Relaxed structures from a DFT study of one CO2 molecule in phosphosilicate glass with one P to eight Si (modelled as Si32P4O74)

They can include metastable forms, forms that only their symmetry keeps from distorting, and reference structures, such as a clean host or a free molecule. Many lattices were held, and may come from another functional. Learned potentials proposed many of the starting structures, and made any amorphous part.

A cell of the film with one added CO2 (1 C, 76 O, 4 P and 32 Si atoms), relaxed in r2SCAN+rVV10:
113
Lattice="12.1253 0.0608 -0.2685 0.059 11.2453 0.1404 -0.2671 0.1407 11.6367" pbc="T T T"
O 11.212 3.577 0.052
O 2.424 4.038 0.054
Si 11.053 7.189 0.063
O 3.118 10.469 0.219
Si 6.47 7.977 0.3
O 5.081 8.796 0.347
Si 9.107 9.646 0.313
O 7.151 2.14 0.517
O 5.493 0.121 0.646
O 7.682 8.976 0.682
Si 3.496 3.13 0.831
Si 4.5 10.158 0.978
O 0.943 0.13 1.334
O 6.31 6.733 1.312
O 11.038 6.725 1.624
O 9.669 10.393 1.609
O 2.756 1.989 1.691
O 4.305 4.09 1.843
Si 7.626 2.381 2.058
O 8.533 3.713 2.294
Si 1.58 1.156 2.417
O 1.712 6.468 2.562
O 4.316 9.965 2.562
O 8.491 1.169 2.655
O 6.257 2.638 2.918
Si 6 6.733 2.9
O 0.397 2.09 2.979
Si 9.167 10.929 3.045
Si 5.218 3.86 3.141
P 10.583 6.953 3.092
O 4.599 7.461 3.319
O 6.04 5.219 3.426
O 9.525 5.864 3.381
O 10.145 8.291 3.433
O 2.275 0.396 3.646
Si 9.245 4.271 3.631
O 7.218 7.532 3.584
O 7.915 10.107 3.635
P 1.189 5.936 3.8
O 10.682 3.601 3.882
O 1.088 4.395 3.923
O 11.852 6.494 3.938
Si 4.397 8.996 3.85
O 10.404 10.937 4.068
Si 0.095 3.108 4.174
O 4.262 3.604 4.42
Si 7.265 8.895 4.444
O 5.325 0.815 4.692
O 3.072 9.283 4.73
O 5.715 9.303 4.758
O 8.319 4.075 4.937
Si 2.24 10.647 5.045
C 6.412 0.945 5.099
O 2.031 6.388 5.061
O 0.694 10.298 5.311
Si 11.256 10.591 5.39
O 7.495 1.098 5.509
O 0.46 2.449 5.597
O 8.059 8.592 5.8
Si 4.46 3.836 6.004
O 2.835 0.133 6.19
O 10.975 0.646 6.183
O 6.012 4.149 6.305
Si 7.603 4.466 6.34
O 10.822 9.313 6.287
O 3.602 5.149 6.503
P 2.161 5.766 6.524
Si 11.756 1.978 6.615
O 7.898 6.029 6.605
O 3.877 2.551 6.754
O 1.066 4.885 6.895
Si 8.008 7.575 7.045
O 10.682 3.062 7.135
Si 3.727 1.004 7.195
O 5.204 0.401 7.422
O 2.311 7.056 7.383
O 8.173 3.571 7.565
Si 10.485 9.01 7.836
O 9.344 7.862 7.909
O 6.695 7.955 7.876
O 0.587 1.503 8.1
Si 9.536 3.078 8.268
O 7.624 11.188 8.418
O 10.078 10.379 8.582
O 3.048 0.968 8.666
O 11.746 8.456 8.676
Si 2.818 7.218 8.947
O 4.361 7.556 8.856
Si 6.093 11.282 8.896
O 9.406 1.654 9.015
Si 5.775 8.244 9.139
Si 1.75 1.781 9.165
O 2.057 3.355 9.215
Si 8.999 11.354 9.242
O 9.93 4.197 9.382
O 5.603 9.831 9.418
O 2.542 5.838 9.704
O 2.056 8.402 9.712
O 5.904 1.17 9.91
O 0.106 4.904 10.14
Si 1.704 4.567 10.202
Si 0.55 8.647 10.235
O 6.438 7.555 10.444
O 1.342 1.297 10.642
P 10.854 4.627 10.556
O 0.445 10.133 10.845
O 8.722 10.881 10.767
O 10.242 6.043 10.867
Si 5.585 1.59 11.44
O 4.301 2.588 11.45
O 0.138 7.618 11.429
O 9.823 8.587 11.463
Si 1.358 11.186 11.658

A cell of the film with one added CO2 (1 C, 76 O, 4 P and 32 Si atoms), relaxed in r2SCAN+rVV10:
113
Lattice="12.1253 0.0608 -0.2685 0.059 11.2453 0.1404 -0.2671 0.1407 11.6367" pbc="T T T"
O 11.296 3.589 -0.007
O 2.542 4.053 0.056
Si 11.076 7.227 0.069
O 3.117 10.461 0.109
Si 6.495 8.003 0.28
O 5.079 8.777 0.278
Si 9.128 9.692 0.281
O 5.479 0.086 0.605
O 7.216 2.025 0.588
O 7.679 9.05 0.621
Si 3.605 3.128 0.823
Si 4.473 10.132 0.902
O 0.986 0.166 1.267
O 6.376 6.791 1.333
O 2.859 1.962 1.645
O 11.06 6.753 1.626
O 9.693 10.427 1.583
O 4.406 4.072 1.855
Si 7.684 2.353 2.113
O 8.547 3.727 2.282
Si 1.642 1.173 2.355
O 4.234 9.921 2.474
O 1.742 6.566 2.581
O 8.626 1.213 2.734
O 0.486 2.152 2.89
Si 6.063 6.759 2.922
O 6.316 2.599 2.983
Si 9.264 10.949 3.048
P 10.607 6.971 3.097
Si 5.31 3.858 3.164
O 4.65 7.464 3.342
O 6.129 5.232 3.415
O 9.543 5.884 3.375
O 10.172 8.308 3.445
O 2.283 0.393 3.599
Si 9.297 4.28 3.599
O 7.246 7.59 3.63
O 8.013 10.149 3.652
O 10.753 3.636 3.792
P 1.227 5.987 3.802
Si 4.403 9.014 3.799
O 1.155 4.441 3.882
O 11.875 6.502 3.941
O 10.541 10.93 4.026
Si 0.165 3.146 4.096
O 4.342 3.627 4.438
Si 7.273 8.988 4.444
O 5.723 9.451 4.647
O 3.101 9.299 4.713
O 8.417 4.036 4.932
Si 2.311 10.685 5.03
O 2.059 6.419 5.075
O 0.786 10.345 5.4
Si 11.332 10.621 5.393
O 0.508 2.461 5.512
O 8.003 8.694 5.84
Si 4.564 3.896 6.015
O 2.996 0.221 6.092
O 11.012 0.69 6.159
O 6.112 4.248 6.274
Si 7.707 4.509 6.312
O 10.861 9.347 6.276
Si 11.812 2.028 6.548
O 3.679 5.202 6.489
P 2.222 5.774 6.525
O 8.066 6.07 6.505
O 4.018 2.607 6.782
O 1.155 4.854 6.883
O 10.73 3.112 7.047
Si 8.046 7.6 7.015
Si 3.839 1.052 7.173
O 5.296 0.416 7.4
O 2.335 7.057 7.4
O 8.249 3.639 7.578
Si 10.52 9.054 7.828
O 6.711 7.799 7.87
O 9.347 7.943 7.906
O 0.662 1.591 8.029
Si 9.642 3.145 8.236
O 7.752 11.337 8.351
O 3.103 0.999 8.616
O 10.171 10.441 8.568
O 11.752 8.446 8.672
O 4.364 7.727 8.838
Si 6.224 11.327 8.853
O 9.543 1.732 9.016
Si 2.858 7.267 8.952
Si 9.049 0.191 9.082
Si 1.816 1.837 9.11
Si 5.841 8.25 9.119
O 2.147 3.404 9.207
O 5.587 4.838 9.186
O 10.099 4.28 9.3
O 5.84 9.847 9.378
O 2.672 5.884 9.733
O 2.054 8.424 9.711
O 6.001 1.176 9.906
C 6.485 4.74 9.931
Si 1.823 4.611 10.211
O 0.234 4.995 10.172
Si 0.552 8.679 10.224
O 6.451 7.53 10.44
P 10.963 4.677 10.528
O 1.379 1.336 10.574
O 7.379 4.627 10.672
O 8.787 10.93 10.73
O 0.428 10.188 10.777
O 10.317 6.071 10.86
Si 5.656 1.551 11.444
O 4.421 2.611 11.436
O 0.158 7.695 11.458
O 9.817 8.601 11.457
Si 1.371 11.221 11.58

A cell of the film with one added CO2 (1 C, 76 O, 4 P and 32 Si atoms), relaxed in r2SCAN+rVV10:
113
Lattice="12.1253 0.0608 -0.2685 0.059 11.2453 0.1404 -0.2671 0.1407 11.6367" pbc="T T T"
O 2.576 4.064 0.035
Si 11.02 7.117 0.133
Si 6.439 7.992 0.289
O 5.034 8.779 0.298
Si 9.116 9.546 0.282
O 11.271 3.321 0.451
O 7.128 2.027 0.572
O 7.639 9.009 0.67
O 5.373 0.064 0.761
Si 3.565 3.091 0.835
Si 4.355 10.101 0.9
O 0.971 0.104 1.332
O 6.284 6.771 1.331
O 9.776 10.198 1.59
O 2.727 1.995 1.657
O 11.112 7.1 1.749
O 4.412 3.98 1.879
Si 7.671 2.31 2.083
O 8.51 3.692 2.293
Si 1.597 1.136 2.417
O 3.9 9.79 2.402
O 1.668 6.441 2.526
O 8.67 1.147 2.552
Si 5.987 6.742 2.925
O 6.343 2.546 3.021
Si 9.285 10.89 2.967
O 0.414 2.018 3.055
Si 5.327 3.803 3.186
O 9.559 5.858 3.215
P 10.593 7.01 3.204
O 6.098 5.212 3.412
O 4.565 7.422 3.376
O 2.34 0.397 3.632
Si 9.262 4.294 3.587
O 7.159 7.608 3.615
O 7.989 10.158 3.555
O 10.687 3.61 3.84
P 1.192 5.904 3.781
O 10.096 8.238 3.784
Si 4.25 8.986 3.753
O 1.108 4.363 3.891
O 11.864 6.442 3.981
O 10.542 10.927 3.964
Si 0.092 3.1 4.183
Si 7.152 9.06 4.334
O 5.612 9.572 4.413
O 4.394 3.577 4.486
O 3.029 9.288 4.776
O 8.395 4.172 4.95
O 2.081 6.365 5.005
Si 2.299 10.718 5.082
O 0.753 10.481 5.448
Si 11.281 10.701 5.369
O 0.404 2.542 5.657
O 7.738 8.872 5.806
O 3.009 0.249 6.13
O 10.848 0.782 6.087
Si 4.587 3.909 6.053
Si 7.706 4.658 6.34
O 10.817 9.436 6.261
O 6.125 4.285 6.363
O 3.697 5.229 6.474
P 2.228 5.775 6.479
O 7.958 6.255 6.46
Si 11.738 1.991 6.66
O 4.003 2.655 6.855
O 1.171 4.854 6.855
Si 7.811 7.791 6.977
Si 3.831 1.09 7.217
O 2.319 7.081 7.327
O 5.305 0.483 7.426
O 10.778 3.015 7.455
O 8.352 3.88 7.616
O 6.447 7.86 7.814
Si 10.402 9.204 7.794
O 9.085 8.273 7.852
O 0.669 1.337 7.982
O 10.465 5.961 8.189
Si 9.502 3.09 8.432
O 10.145 10.614 8.534
O 7.558 10.842 8.525
O 3.107 0.99 8.67
O 11.565 8.509 8.664
C 9.455 6.09 8.765
Si 2.667 7.187 8.939
Si 6.026 11.148 8.913
O 8.991 1.664 8.954
O 4.236 7.361 9.044
Si 1.737 1.714 9.119
Si 5.614 8.163 9.14
O 1.966 3.3 9.211
O 8.438 6.171 9.334
O 5.316 9.75 9.304
Si 8.91 11.321 9.26
O 2.205 5.838 9.643
O 1.91 8.422 9.626
O 9.871 3.858 9.834
O 5.923 0.966 10.001
Si 1.637 4.48 10.244
Si 0.413 8.625 10.2
O 0.027 4.616 10.418
O 6.414 7.605 10.428
O 1.22 1.235 10.567
O 8.813 10.848 10.8
P 10.855 4.345 10.943
O 0.311 10.065 10.915
O 10.277 5.77 11.308
O 0.036 7.51 11.326
O 4.324 2.512 11.436
O 9.695 8.404 11.363
Si 5.569 1.469 11.498
Si 1.28 11.147 11.619
O 2.797 10.599 11.653

A cell of the film with one added CO2 (1 C, 76 O, 4 P and 32 Si atoms), relaxed in r2SCAN+rVV10:
113
Lattice="12.0731 -0.0934 -0.0073 -0.094 11.4388 0.0469 -0.0072 0.0464 11.8446" pbc="T T T"
O 0.369 0.662 0.114
O 3.014 1.064 0.089
Si 4.082 5.968 0.151
O 5.557 1.662 0.308
O 1.306 3.087 0.345
O 9.918 11.021 0.35
Si 8.55 10.183 0.41
Si 7.131 1.41 0.461
O 7.569 4.822 0.461
O 7.317 11.232 0.551
Si 1.59 1.524 0.662
Si 1.422 4.629 0.739
O 9.969 2.734 0.795
P 6.936 6.091 0.781
O 4.015 9.897 0.753
O 2.979 5.038 0.856
O 5.403 6.007 1.131
O 8.594 9.238 1.728
O 7.622 2.171 1.817
O 7.582 6.806 2.026
O 6.041 8.845 2.042
O 1.577 1.256 2.246
Si 9.136 2.632 2.193
O 0.706 4.824 2.2
Si 4.652 9.622 2.19
O 0.745 7.39 2.374
Si 7.494 8.37 2.524
O 9.379 4.015 3.016
O 4.898 11.042 2.959
P 0.561 6.125 3.065
O 3.675 8.699 3.112
O 9.638 1.458 3.178
O 4.109 3.774 3.288
Si 1.108 0.357 3.476
C 5.209 4.118 3.48
O 1.787 10.398 3.597
O 11.525 11.316 3.577
O 6.309 4.462 3.68
O 11.22 5.848 3.716
O 7.694 8.532 4.12
Si 10.256 0.404 4.21
Si 10.296 4.59 4.211
O 1.612 5.853 4.212
Si 2.795 9.382 4.299
O 9.144 10.643 4.582
Si 5.042 11.15 4.572
O 1.521 1.294 4.723
O 11.319 3.467 4.796
O 4.824 1.259 4.965
O 6.529 10.749 5.01
Si 7.865 9.83 5.109
O 2.019 8.285 5.197
O 3.874 10.216 5.215
O 9.371 5.087 5.448
O 3.991 6.616 5.358
Si 2.356 6.712 5.373
O 10.6 1.099 5.639
Si 11.191 2.522 6.121
O 5.084 3.357 6.189
Si 1.68 1.41 6.294
P 4.67 1.868 6.4
Si 4.971 6.866 6.645
O 3.142 1.991 6.665
O 6.072 5.695 6.658
O 5.779 8.245 6.696
O 8.025 9.419 6.677
O 7.631 3.611 6.825
O 1.827 6.081 6.771
O 0.548 2.399 6.858
Si 9.06 4.362 6.869
O 1.451 11.317 6.921
Si 6.162 4.164 7.134
O 10.195 3.244 7.158
O 5.418 1.19 7.45
Si 6.846 8.956 7.701
O 4.013 6.859 7.958
O 9.045 5.417 8.082
O 3.477 10.549 8.069
Si 2.661 5.982 8.162
P 1.988 10.925 8.338
O 6.095 10.177 8.441
O 3.147 4.479 8.52
O 5.757 4.047 8.687
O 1.248 9.578 8.661
O 7.39 7.975 8.879
Si 4.702 10.486 9.175
O 1.899 0.537 9.295
O 11.358 5.628 9.297
O 1.804 6.562 9.378
Si 4.386 4.161 9.539
Si 9.769 5.424 9.53
O 4.833 0.312 10.099
O 4.291 9.206 10.097
Si 0.411 6.457 10.183
Si 0.597 9.422 10.187
O 11.49 10.418 10.242
O 4.052 2.816 10.304
O 9.576 4.018 10.278
O 9.192 6.715 10.327
O 10.494 1.513 10.393
Si 8.004 7.807 10.369
O -0.071 7.978 10.413
O 4.531 5.396 10.58
O 8.414 9.264 10.942
Si 11.132 0.214 11.136
Si 4.339 1.458 11.111
O 7.985 2.048 11.057
Si 9.502 2.627 11.072
O 1.857 9.531 11.199
Si 3.381 9.034 11.42
O 0.644 5.621 11.536
O 6.912 7.208 11.456
O 3.455 7.481 11.841

A cell of the film with one added CO2 (1 C, 76 O, 4 P and 32 Si atoms), relaxed in r2SCAN+rVV10:
113
Lattice="12.0731 -0.0934 -0.0073 -0.094 11.4388 0.0469 -0.0072 0.0464 11.8446" pbc="T T T"
O 3.044 1.083 0.123
O 0.409 0.624 0.166
Si 4.082 5.944 0.17
O 5.589 1.698 0.268
O 1.303 3.086 0.345
O 9.927 11.03 0.344
Si 7.156 1.426 0.448
O 7.593 4.828 0.443
Si 8.556 10.195 0.393
O 7.324 11.244 0.536
Si 1.612 1.531 0.686
Si 1.424 4.629 0.744
O 4.023 9.886 0.744
O 9.997 2.76 0.84
P 6.945 6.089 0.765
O 2.986 5.021 0.904
O 5.419 5.997 1.12
O 8.594 9.243 1.708
O 7.633 2.173 1.817
O 7.589 6.803 2.015
O 6.041 8.838 2.03
Si 9.137 2.636 2.217
O 0.685 4.831 2.194
Si 4.652 9.615 2.183
O 1.593 1.3 2.277
O 0.711 7.399 2.377
Si 7.497 8.37 2.502
O 4.894 11.037 2.948
O 9.343 4.013 3.063
P 0.539 6.13 3.064
O 3.67 8.697 3.105
O 9.636 1.459 3.2
Si 1.112 0.372 3.486
O 1.796 10.415 3.578
O 11.529 11.326 3.583
O 11.204 5.844 3.723
O 7.695 8.532 4.098
Si 10.26 0.401 4.222
Si 10.286 4.591 4.239
O 1.597 5.86 4.206
Si 2.789 9.386 4.287
O 9.143 10.643 4.598
Si 5.032 11.152 4.56
O 1.514 1.294 4.746
O 11.314 3.468 4.816
O 4.797 1.258 4.942
O 6.522 10.751 4.995
Si 7.852 9.826 5.088
O 1.994 8.299 5.179
O 3.87 10.213 5.207
O 3.969 6.64 5.353
Si 2.337 6.728 5.367
O 9.373 5.093 5.482
O 10.599 1.097 5.655
Si 11.19 2.522 6.14
O 5.088 3.365 6.145
Si 1.687 1.415 6.315
P 4.674 1.88 6.374
O 6.073 5.701 6.613
Si 4.96 6.862 6.63
O 3.147 2.012 6.666
O 5.752 8.248 6.704
O 7.999 9.391 6.651
O 7.622 3.617 6.835
O 1.811 6.098 6.766
O 0.544 2.394 6.881
Si 9.055 4.357 6.897
O 1.473 11.323 6.943
Si 6.146 4.173 7.108
O 10.188 3.235 7.178
O 10.802 9.927 7.318
O 5.431 1.199 7.416
Si 6.832 8.947 7.698
C 10.032 10.618 7.861
O 4.02 6.825 7.955
O 9.042 5.405 8.114
O 3.499 10.553 8.075
Si 2.645 5.987 8.157
P 2.012 10.925 8.355
O 9.262 11.305 8.411
O 3.092 4.476 8.53
O 6.104 10.171 8.451
O 5.712 4.073 8.654
O 1.286 9.575 8.683
O 7.406 7.972 8.867
Si 4.712 10.468 9.19
O 1.922 0.534 9.317
O 11.373 5.647 9.293
O 1.809 6.604 9.37
Si 4.349 4.153 9.524
Si 9.789 5.436 9.548
O 4.838 0.288 10.118
O 4.294 9.179 10.096
Si 0.423 6.476 10.182
Si 0.615 9.426 10.199
O 4.038 2.787 10.261
O 9.626 4.044 10.324
O 9.212 6.735 10.332
O 11.52 10.44 10.25
Si 8.013 7.814 10.362
O 11.999 7.898 10.418
O 10.586 1.563 10.451
O 4.498 5.363 10.593
O 8.422 9.274 10.927
Si 4.351 1.459 11.105
O 8.046 2.055 11.066
Si 9.555 2.65 11.11
Si 11.168 0.227 11.166
O 1.866 9.517 11.219
O 6.92 7.212 11.444
Si 3.389 9.01 11.424
O 0.677 5.629 11.527
O 3.455 7.459 11.853

A cell of the film with one added CO2 (1 C, 76 O, 4 P and 32 Si atoms), relaxed in r2SCAN+rVV10:
113
Lattice="12.0731 -0.0934 -0.0073 -0.094 11.4388 0.0469 -0.0072 0.0464 11.8446" pbc="T T T"
O 0.343 0.671 0.149
O 3.016 1.025 0.084
Si 4.115 5.945 0.166
O 5.545 1.722 0.26
O 1.351 3.068 0.304
O 9.829 11.125 0.307
Si 7.112 1.439 0.429
Si 8.498 10.232 0.369
O 7.625 4.849 0.457
O 7.243 11.25 0.518
Si 1.599 1.506 0.656
O 4.027 9.882 0.736
O 9.968 2.771 0.782
Si 1.472 4.592 0.757
P 6.97 6.108 0.772
O 3.028 5.005 0.89
O 5.445 6.01 1.127
O 11.648 9.282 1.364
O 8.563 9.288 1.692
O 7.615 2.188 1.787
O 7.615 6.832 2.017
O 6.028 8.837 2.054
O 1.606 1.266 2.248
Si 9.122 2.662 2.17
Si 4.639 9.616 2.182
O 0.798 4.681 2.256
O 0.942 7.216 2.381
C 11.256 8.905 2.398
Si 7.497 8.396 2.514
O 9.35 4.043 3.01
O 4.869 11.037 2.951
P 0.655 5.987 3.107
O 3.644 8.7 3.09
O 9.622 1.508 3.179
O 10.82 8.566 3.427
O 11.604 -0.044 3.53
Si 1.108 0.378 3.477
O 1.719 10.376 3.586
O 11.277 5.787 3.677
O 7.706 8.56 4.106
Si 10.231 0.455 4.215
Si 10.299 4.581 4.198
O 1.632 5.738 4.315
Si 2.754 9.367 4.274
O 9.098 10.709 4.564
Si 5.002 11.142 4.565
O 1.555 1.284 4.732
O 11.306 3.445 4.784
O 4.781 1.251 4.95
O 6.485 10.736 5.011
O 1.971 8.257 5.149
Si 7.85 9.857 5.098
O 3.823 10.208 5.196
O 9.393 5.106 5.438
O 3.974 6.638 5.405
Si 2.344 6.707 5.418
O 10.577 1.112 5.66
Si 11.19 2.529 6.13
O 5.116 3.348 6.163
Si 1.694 1.414 6.306
P 4.675 1.87 6.384
O 3.149 2.013 6.679
O 6.059 5.697 6.679
Si 4.969 6.878 6.675
O 5.79 8.249 6.692
O 8.027 9.445 6.664
O 7.653 3.652 6.838
O 1.809 6.151 6.842
O 0.553 2.404 6.851
Si 9.084 4.399 6.872
O 1.451 11.326 6.94
Si 6.165 4.162 7.134
O 10.213 3.276 7.165
O 5.424 1.174 7.422
Si 6.856 8.968 7.691
O 4.028 6.891 8.002
O 9.1 5.469 8.07
O 3.462 10.531 8.085
Si 2.671 6.022 8.212
O 6.095 10.178 8.436
P 1.976 10.921 8.359
O 3.15 4.506 8.515
O 5.748 4.014 8.681
O 1.218 9.585 8.681
O 7.409 7.982 8.86
Si 4.702 10.467 9.176
O 1.897 0.536 9.316
O 11.395 5.619 9.353
Si 4.376 4.142 9.533
Si 9.795 5.449 9.534
O 1.837 6.571 9.458
O 4.836 0.294 10.096
O 4.313 9.178 10.093
Si 0.434 6.459 10.248
Si 0.588 9.424 10.222
O 3.995 2.786 10.257
O 9.557 4.039 10.258
O 9.218 6.747 10.322
O 11.481 10.422 10.28
O 10.529 1.557 10.378
Si 8.019 7.828 10.353
O -0.07 7.975 10.454
O 4.549 5.353 10.597
O 8.403 9.297 10.912
O 7.998 2.052 11.036
Si 11.118 0.241 11.14
Si 4.322 1.45 11.086
Si 9.51 2.648 11.056
O 1.879 9.515 11.193
O 6.936 7.225 11.446
Si 3.397 9.005 11.413
O 0.669 5.624 11.608
O 3.476 7.454 11.842

A cell of the film with one added CO2 (1 C, 76 O, 4 P and 32 Si atoms), relaxed in r2SCAN+rVV10:
113
Lattice="12.0731 -0.0934 -0.0073 -0.094 11.4388 0.0469 -0.0072 0.0464 11.8446" pbc="T T T"
O 3.548 7.514 0.039
O 3.098 1.144 0.136
O 0.454 0.744 0.164
Si 4.159 6.044 0.204
O 5.645 1.744 0.33
O 1.393 3.171 0.385
O 10.003 11.102 0.392
Si 7.216 1.492 0.494
O 7.649 4.9 0.509
Si 8.634 10.264 0.454
O 7.403 11.315 0.594
Si 1.675 1.609 0.708
O 10.054 2.809 0.84
Si 1.499 4.713 0.781
P 7.017 6.171 0.823
O 4.105 9.979 0.784
O 3.051 5.133 0.925
O 5.485 6.085 1.176
O 8.675 9.322 1.774
O 7.699 2.261 1.852
O 7.666 6.888 2.065
O 6.12 8.924 2.087
Si 9.217 2.714 2.234
O 0.765 4.906 2.235
Si 4.731 9.703 2.226
O 1.657 1.351 2.293
O 0.81 7.472 2.417
Si 7.574 8.451 2.567
O 4.557 3.411 2.857
O 4.977 11.12 3.001
O 9.466 4.096 3.055
P 0.632 6.205 3.106
O 3.742 8.782 3.138
O 9.703 1.538 3.225
C 5.511 3.93 3.285
Si 1.185 0.447 3.519
O 11.696 -0.033 3.568
O 1.864 10.488 3.637
O 6.462 4.454 3.723
O 11.3 5.928 3.773
O 1.698 5.928 4.241
O 7.774 8.609 4.163
Si 10.332 0.484 4.252
Si 10.374 4.667 4.26
Si 2.867 9.461 4.33
O 9.223 10.719 4.623
Si 5.117 11.221 4.615
O 1.594 1.38 4.771
O 11.395 3.543 4.847
O 4.893 1.324 5.018
O 6.607 10.825 5.052
O 2.082 8.365 5.222
Si 7.944 9.908 5.151
O 3.953 10.28 5.252
O 4.065 6.712 5.392
Si 2.432 6.795 5.405
O 9.442 5.16 5.493
O 10.675 1.175 5.683
Si 11.263 2.597 6.17
O 5.149 3.434 6.219
Si 1.752 1.487 6.344
P 4.743 1.945 6.447
O 3.214 2.066 6.717
O 6.146 5.774 6.682
Si 5.048 6.947 6.676
O 5.859 8.324 6.737
O 8.106 9.498 6.719
O 1.903 6.163 6.802
O 0.618 2.473 6.91
O 7.697 3.686 6.867
Si 9.127 4.435 6.914
O 1.524 11.391 6.963
O 10.262 3.316 7.205
Si 6.227 4.245 7.163
O 5.496 1.279 7.501
Si 6.925 9.035 7.742
O 4.093 6.933 7.992
O 9.117 5.489 8.128
O 3.555 10.625 8.104
Si 2.734 6.067 8.197
P 2.066 10.999 8.379
O 6.174 10.258 8.478
O 3.206 4.562 8.566
O 5.817 4.138 8.716
O 1.327 9.653 8.704
O 7.47 8.057 8.922
Si 4.779 10.56 9.212
O 1.98 0.611 9.336
O 11.436 5.715 9.332
O 1.879 6.66 9.406
Si 4.45 4.239 9.578
Si 9.849 5.504 9.571
O 4.905 0.382 10.139
O 4.371 9.277 10.129
Si 0.491 6.542 10.218
Si 0.68 9.501 10.232
O 4.122 2.885 10.329
O 9.668 4.101 10.327
O 11.577 10.501 10.287
O 10.586 1.595 10.437
O 9.272 6.795 10.368
Si 8.084 7.887 10.411
O 0.005 8.06 10.46
O 4.595 5.461 10.634
O 8.495 9.342 10.988
Si 4.417 1.535 11.146
O 8.076 2.128 11.094
Si 9.592 2.707 11.115
Si 11.219 0.296 11.183
O 1.941 9.607 11.241
O 6.991 7.284 11.495
Si 3.467 9.111 11.457
O 0.732 5.7 11.566

A cell of the film with one added CO2 (1 C, 76 O, 4 P and 32 Si atoms), relaxed in r2SCAN+rVV10:
113
Lattice="12.0731 -0.0934 -0.0073 -0.094 11.4388 0.0469 -0.0072 0.0464 11.8446" pbc="T T T"
O 2.965 1.015 0.042
O 0.314 0.634 0.076
Si 4.03 5.917 0.13
O 5.506 1.637 0.219
O 1.279 3.052 0.304
Si 8.494 10.155 0.346
O 9.858 11.004 0.299
Si 7.076 1.378 0.387
O 7.537 4.797 0.393
O 7.255 11.198 0.48
Si 1.545 1.486 0.616
O 9.917 2.72 0.734
Si 1.391 4.588 0.718
P 6.896 6.062 0.715
O 3.966 9.845 0.691
O 2.948 4.993 0.883
O 5.37 5.98 1.072
O 7.569 2.134 1.746
O 8.537 9.21 1.664
O 7.542 6.771 1.968
O 5.987 8.803 1.983
Si 9.078 2.602 2.125
Si 4.596 9.576 2.131
O 1.53 1.228 2.202
O 0.649 4.777 2.167
O 0.686 7.344 2.328
Si 7.443 8.336 2.459
O 4.836 11 2.893
O 9.291 3.981 2.968
P 0.493 6.084 3.024
O 9.594 1.435 3.11
O 3.619 8.657 3.056
Si 1.046 0.314 3.416
O 1.723 10.354 3.516
O 11.462 11.276 3.509
O 11.146 5.804 3.658
Si 10.195 0.37 4.138
O 7.634 8.5 4.057
Si 10.224 4.548 4.157
O 1.531 5.817 4.185
Si 2.73 9.346 4.232
O 9.059 10.63 4.506
Si 4.968 11.12 4.506
O 1.457 1.237 4.674
O 11.248 3.425 4.74
O 4.742 1.228 4.887
Si 7.792 9.804 5.036
O 6.452 10.714 4.954
O 1.946 8.263 5.138
O 3.8 10.187 5.151
O 3.912 6.596 5.317
Si 2.281 6.693 5.332
O 9.302 5.045 5.398
O 10.542 1.051 5.575
O 10.831 8.298 5.633
Si 11.127 2.476 6.062
O 5.027 3.322 6.115
Si 1.62 1.364 6.244
P 4.608 1.836 6.325
O 3.079 1.959 6.606
O 6.01 5.659 6.584
Si 4.908 6.83 6.589
O 5.725 8.205 6.639
O 7.967 9.387 6.605
O 1.748 6.087 6.74
O 0.483 2.354 6.8
O 7.566 3.586 6.802
Si 9.002 4.323 6.826
C 10.644 8.296 6.786
O 1.39 11.272 6.876
O 10.127 3.192 7.1
Si 6.086 4.131 7.076
O 5.357 1.146 7.367
Si 6.793 8.918 7.64
O 3.966 6.816 7.914
O 10.466 8.291 7.941
O 9.032 5.397 8.02
O 3.412 10.484 8.02
Si 2.595 5.971 8.124
P 1.927 10.874 8.292
O 6.037 10.135 8.382
O 3.047 4.457 8.481
O 5.66 4.025 8.623
O 1.174 9.533 8.613
O 7.351 7.941 8.813
Si 4.643 10.423 9.122
O 1.847 0.49 9.247
O 11.331 5.592 9.278
O 1.755 6.576 9.339
Si 4.292 4.117 9.486
Si 9.737 5.399 9.479
O 4.768 0.251 10.04
O 4.247 9.138 10.042
O 3.965 2.749 10.214
O 9.526 3.984 10.207
Si 0.376 6.433 10.165
Si 0.538 9.382 10.151
O 11.44 10.386 10.205
O 10.454 1.486 10.34
O 9.148 6.68 10.277
Si 7.968 7.779 10.304
O 11.956 7.849 10.427
O 4.441 5.324 10.556
O 8.374 9.239 10.876
Si 4.277 1.409 11.04
O 7.941 2.013 10.99
Si 9.455 2.599 11.01
Si 11.081 0.186 11.091
O 1.818 9.5 11.137
O 6.874 7.185 11.394
Si 3.331 8.976 11.365
O 0.641 5.583 11.502
O 3.39 7.426 11.798
